Relaxed surfaces of Cu13Ga2 (C2/m)

Miller indices refer to the conventional cell with roughly a = 18.1 Å, b = 3.6 Å, c = 5.7 Å, beta = 108.4°. A slab's termination, or an adsorbate's site, needn't be the most stable one. Unless it was free, the lattice is the bulk crystal's, which may come from another functional.

A (511) slab (65 Cu and 10 Ga atoms), relaxed in r2SCAN:
75
Lattice="6.762 0 0 2.4742 12.5596 0 0 0 22.5291" pbc="T T F"
Ga 7.218 2.486 6.942
Ga 6.274 9.182 6.938
Cu 2.378 0.805 7.128
Cu 4.795 1.649 7.121
Cu 2.868 3.317 7.14
Cu 5.29 4.15 7.126
Cu 7.715 4.983 7.139
Cu 3.366 5.823 7.128
Cu 5.797 6.658 7.113
Cu 8.208 7.498 7.131
Cu 3.865 8.343 7.118
Cu 8.704 10.013 7.131
Cu 4.359 10.844 7.143
Cu 6.774 11.69 7.11
Cu 9.21 12.526 7.115
Ga 5.281 0.24 9.172
Cu 0.94 1.095 9.203
Cu 3.348 1.917 9.18
Cu 5.779 2.766 9.207
Cu 1.414 3.574 9.197
Cu 3.849 4.398 9.162
Cu 6.262 5.254 9.178
Cu 1.897 6.097 9.161
Ga 4.348 6.946 9.181
Cu 6.777 7.776 9.195
Cu 2.41 8.626 9.184
Cu 4.843 9.454 9.208
Cu 7.243 10.27 9.182
Cu 2.91 11.113 9.169
Cu 5.299 11.975 9.167
Cu 2.872 7.22 11.242
Cu 3.812 0.526 11.26
Cu 6.237 1.345 11.265
Cu 1.901 2.164 11.269
Cu 4.308 3.019 11.267
Cu 6.713 3.856 11.268
Ga 2.39 4.692 11.254
Cu 4.839 5.514 11.261
Cu 7.229 6.372 11.265
Cu 5.315 8.029 11.287
Cu 7.72 8.877 11.264
Cu 3.348 9.735 11.268
Ga 5.797 10.557 11.275
Cu 8.236 11.393 11.262
Cu 3.879 12.23 11.263
Cu 2.365 0.773 13.349
Cu 4.772 1.594 13.326
Cu 7.706 4.979 13.347
Cu 3.344 5.796 13.321
Cu 5.777 6.623 13.345
Cu 8.172 7.473 13.334
Ga 3.839 8.303 13.348
Cu 6.773 11.675 13.332
Cu 9.17 12.483 13.322
Ga 7.194 2.449 13.357
Cu 2.888 3.274 13.362
Cu 5.277 4.136 13.36
Cu 6.29 9.152 13.368
Cu 8.687 9.995 13.351
Cu 4.338 10.851 13.367
Cu 0.918 1.04 15.408
Cu 3.335 1.884 15.401
Cu 5.739 2.723 15.414
Cu 1.413 3.559 15.419
Cu 3.828 4.405 15.387
Cu 6.246 5.236 15.398
Cu 4.323 6.906 15.411
Cu 6.741 7.751 15.398
Cu 2.39 8.591 15.417
Cu 4.821 9.426 15.401
Cu 7.234 10.266 15.391
Cu 2.897 11.099 15.403
Cu 5.319 11.932 15.389
Ga 5.257 0.204 15.587
Ga 1.913 6.067 15.591

A (51-2) slab (65 Cu and 10 Ga atoms), relaxed in r2SCAN:
75
Lattice="9.2003 0 0 -0.3318 9.2312 0 0 0 22.5472" pbc="T T F"
Ga 1.427 5.743 6.94
Ga 5.675 6.973 6.951
Cu 5.301 0.212 7.107
Cu 2.83 0.836 7.147
Cu 0.356 1.443 7.14
Cu 7.085 2.07 7.145
Cu 3.908 5.127 7.134
Cu 8.157 6.363 7.135
Cu 3.205 7.59 7.109
Cu 0.723 8.205 7.132
Cu 7.455 8.824 7.135
Cu 4.607 2.674 7.159
Cu 2.136 3.29 7.16
Cu 8.861 3.905 7.159
Cu 6.38 4.52 7.157
Cu 0.009 0.004 9.191
Ga 6.724 0.615 9.196
Cu 4.258 1.242 9.19
Cu 1.758 1.874 9.186
Cu 8.523 2.478 9.185
Cu 6.021 3.113 9.182
Cu 3.553 3.711 9.194
Cu 1.077 4.338 9.205
Cu 7.803 4.937 9.197
Cu 5.311 5.565 9.197
Cu 2.845 6.14 9.212
Cu 0.36 6.763 9.212
Cu 7.109 7.372 9.199
Cu 4.632 7.988 9.209
Ga 2.16 8.608 9.189
Cu 1.407 0.423 11.271
Cu 8.166 1.027 11.27
Cu 5.672 1.649 11.284
Ga 3.194 2.271 11.271
Cu 0.717 2.886 11.274
Ga 7.441 3.5 11.276
Cu 4.963 4.123 11.263
Cu 2.469 4.745 11.277
Cu 0.028 5.349 11.276
Cu 6.732 5.98 11.253
Cu 4.269 6.576 11.272
Cu 1.788 7.196 11.276
Cu 8.515 7.807 11.271
Cu 6.034 8.426 11.275
Cu 3.571 9.023 11.295
Cu 0.358 1.433 13.342
Cu 5.672 7.015 13.338
Cu 3.194 7.631 13.349
Cu 0.743 8.239 13.335
Cu 7.458 8.863 13.335
Cu 5.324 0.207 13.351
Cu 2.832 0.835 13.35
Cu 7.082 2.06 13.353
Cu 4.614 2.659 13.365
Cu 2.112 3.293 13.362
Cu 8.877 3.897 13.362
Cu 6.377 4.53 13.357
Ga 3.911 5.156 13.352
Cu 1.426 5.767 13.356
Ga 8.143 6.395 13.359
Cu 6.727 0.644 15.413
Cu 4.255 1.251 15.39
Cu 1.774 1.866 15.388
Cu 8.5 2.481 15.387
Cu 6.028 3.097 15.388
Cu 3.551 3.702 15.402
Cu 1.079 4.328 15.407
Cu 7.805 4.935 15.401
Cu 5.334 5.56 15.44
Cu 2.848 6.179 15.413
Cu 0.38 6.798 15.415
Cu 7.098 7.413 15.438
Cu 2.146 8.639 15.412
Ga 0.008 0.028 15.608
Ga 4.629 8.029 15.597

A (001) slab (26 Cu and 4 Ga atoms), relaxed in r2SCAN:
30
Lattice="3.6332 0 0 1.8166 9.0202 0 0 0 23.1671" pbc="T T F"
Ga 3.635 3.603 7.015
Cu 1.817 1.826 7.129
Cu 1.817 5.389 7.125
Cu 1.817 9.014 7.135
Cu 3.634 7.207 7.154
Cu 1.818 0.009 8.844
Cu 1.817 7.201 8.849
Cu 3.634 1.806 8.867
Cu 1.817 3.601 8.922
Cu 3.634 5.405 8.86
Cu 1.817 5.415 10.647
Cu 1.816 1.812 10.689
Cu 3.634 3.605 10.673
Cu 3.634 7.21 10.655
Ga 1.817 9.009 10.688
Cu 3.633 1.806 12.494
Cu 1.817 3.599 12.479
Ga 3.633 5.422 12.479
Cu 1.816 7.222 12.512
Cu 3.633 9.016 12.52
Cu 1.816 1.811 14.245
Cu 3.633 0.007 14.307
Cu 3.632 3.605 14.3
Cu 1.816 5.402 14.323
Cu 3.633 7.231 14.318
Cu 1.816 0.023 16.042
Cu 1.816 3.585 16.038
Cu 3.633 5.418 16.032
Cu 1.816 7.225 16.013
Ga 3.631 1.808 16.152

A (010) slab (78 Cu and 12 Ga atoms), relaxed in r2SCAN:
90
Lattice="5.703 0 0 -0.003 17.1142 0 0 0 23.2231" pbc="T T F"
Ga 1.141 2.264 7.011
Ga 4.559 14.851 7.011
Cu 0 0 7.14
Cu 2.3 4.514 7.133
Cu 5.677 5.691 7.146
Cu 3.436 6.84 7.148
Cu 1.135 8.002 7.143
Cu 4.565 9.112 7.143
Cu 2.264 10.275 7.148
Cu 0.023 11.423 7.146
Cu 3.4 12.601 7.133
Cu 3.406 1.147 7.152
Cu 4.584 3.402 7.156
Cu 1.116 13.712 7.156
Cu 2.294 15.967 7.152
Ga 1.712 6.257 8.85
Ga 3.988 10.857 8.85
Cu 1.714 0.548 8.902
Cu 5.12 1.685 8.905
Cu 2.883 2.837 8.907
Cu 0.566 3.973 8.901
Cu 3.996 5.107 8.891
Cu 5.129 7.415 8.883
Cu 2.85 8.557 8.883
Cu 0.571 9.699 8.883
Cu 1.704 12.007 8.891
Cu 5.134 13.141 8.901
Cu 2.817 14.278 8.907
Cu 0.58 15.429 8.905
Cu 3.986 16.566 8.902
Cu 0 0 10.734
Cu 3.421 1.136 10.728
Ga 1.143 2.274 10.695
Cu 4.564 3.427 10.717
Cu 2.291 4.563 10.706
Cu 5.676 5.711 10.693
Cu 3.433 6.854 10.685
Cu 1.137 8.001 10.681
Cu 4.563 9.114 10.681
Cu 2.267 10.26 10.685
Cu 0.024 11.403 10.693
Cu 3.409 12.551 10.706
Cu 1.136 13.687 10.717
Ga 4.557 14.84 10.695
Cu 2.279 15.978 10.728
Cu 1.713 0.556 12.542
Cu 5.12 1.703 12.538
Cu 2.877 2.846 12.53
Cu 0.559 3.994 12.517
Cu 3.989 5.13 12.506
Ga 1.707 6.283 12.528
Cu 5.132 7.421 12.495
Cu 2.85 8.557 12.489
Cu 0.568 9.693 12.495
Ga 3.993 10.831 12.528
Cu 1.711 11.985 12.506
Cu 5.141 13.12 12.517
Cu 2.823 14.268 12.53
Cu 0.58 15.411 12.538
Cu 3.987 16.558 12.542
Cu 0 0 14.34
Cu 3.424 1.142 14.34
Cu 4.557 3.45 14.332
Cu 2.284 4.584 14.322
Cu 5.67 5.72 14.316
Cu 3.433 6.872 14.318
Cu 1.136 8.009 14.321
Cu 4.564 9.105 14.321
Cu 2.267 10.242 14.318
Cu 0.03 11.394 14.316
Cu 3.416 12.53 14.322
Cu 1.143 13.664 14.332
Cu 2.276 15.972 14.34
Ga 1.138 2.3 14.373
Ga 4.562 14.814 14.373
Cu 1.715 0.555 16.08
Cu 5.117 1.717 16.075
Cu 2.876 2.866 16.077
Cu 0.55 4.043 16.09
Cu 3.969 5.155 16.067
Cu 5.147 7.41 16.071
Cu 2.85 8.557 16.083
Cu 0.553 9.704 16.071
Cu 1.731 11.959 16.067
Cu 5.15 13.071 16.09
Cu 2.824 14.248 16.077
Cu 0.583 15.397 16.075
Cu 3.985 16.559 16.08
Ga 1.709 6.294 16.212
Ga 3.991 10.821 16.212
